Relaxed structures from a DFT study of a free-standing (111) film of 5 cation layers cut from polar orthorhombic (Pca21) ZrO2; polar axis c, at -3% biaxial strain, bare, faces named by its polarization as cut

They can include metastable forms, forms that only their symmetry keeps from distorting, and reference structures, such as a clean host or a free molecule. Many lattices were held, and may come from another functional. Learned potentials proposed many of the starting structures, and made any amorphous part.

A bulk crystal (8 O and 4 Zr atoms), relaxed in r2SCAN+rVV10 with the lattice of the film's plane held:
12
Lattice="6.9597 0 0 3.4645 6.1864 0 3.4622 1.9676 3.0423" pbc="T T T"
O 4.566 2.629 0.489
O 1.607 1.998 0.568
O 7.117 5.15 0.888
Zr 3.451 1.062 1.334
Zr 8.64 3.879 1.525
Zr 5.295 4.232 1.477
Zr 10.478 7.059 1.627
O 10.292 4.986 1.712
O 6.819 2.879 2.189
O 5.373 6.249 2.358
O 8.531 7.008 2.517
O 9.763 2.572 2.774

A film (40 O and 20 Zr atoms), relaxed in r2SCAN+rVV10:
60
Lattice="6.9597 0 0 3.4645 6.1864 0 0 0 27.9" pbc="T T F"
O 4.998 3.735 7.005
O 8.478 3.735 7.006
O 3.272 0.387 7.138
O 6.751 0.387 7.138
Zr 3.271 2.61 7.916
Zr 6.75 2.61 7.916
Zr 4.998 5.65 7.879
Zr 8.478 5.65 7.879
O 1.529 1.686 8.562
O 5.009 1.687 8.563
O 3.259 4.493 8.786
O 6.738 4.492 8.786
O 4.999 5.836 10.009
O 8.479 5.835 10.008
O 3.269 2.417 10.217
O 6.75 2.417 10.217
Zr 1.531 1.531 10.916
Zr 5.01 1.531 10.916
Zr 3.265 4.632 10.874
Zr 6.745 4.632 10.874
O 5.005 3.748 11.54
O 8.485 3.749 11.541
O 3.274 0.329 11.798
O 6.753 0.329 11.798
O 1.532 1.705 13.042
O 5.012 1.705 13.042
O 3.267 4.44 13.307
O 6.746 4.44 13.307
Zr 3.278 0.48 13.907
Zr 6.758 0.48 13.907
Zr 5.008 3.571 13.994
Zr 8.487 3.572 13.994
O 5.003 5.798 14.595
O 8.483 5.797 14.594
O 3.27 2.346 14.859
O 6.75 2.346 14.859
O 5.009 3.721 16.103
O 8.489 3.722 16.103
O 3.278 0.302 16.36
O 6.757 0.302 16.36
Zr 3.272 2.52 16.985
Zr 6.752 2.52 16.984
Zr 5.003 5.606 17.026
Zr 8.483 5.605 17.027
O 1.532 1.633 17.682
O 5.012 1.634 17.683
O 3.269 4.402 17.893
O 6.748 4.402 17.893
O 5.008 5.745 19.115
O 8.488 5.745 19.115
O 3.271 2.364 19.337
O 6.751 2.364 19.337
Zr 1.525 1.441 19.983
Zr 5.005 1.441 19.983
Zr 3.27 4.588 20.023
Zr 6.75 4.588 20.023
O 5.01 3.663 20.762
O 8.49 3.664 20.762
O 3.286 0.316 20.894
O 6.766 0.316 20.895
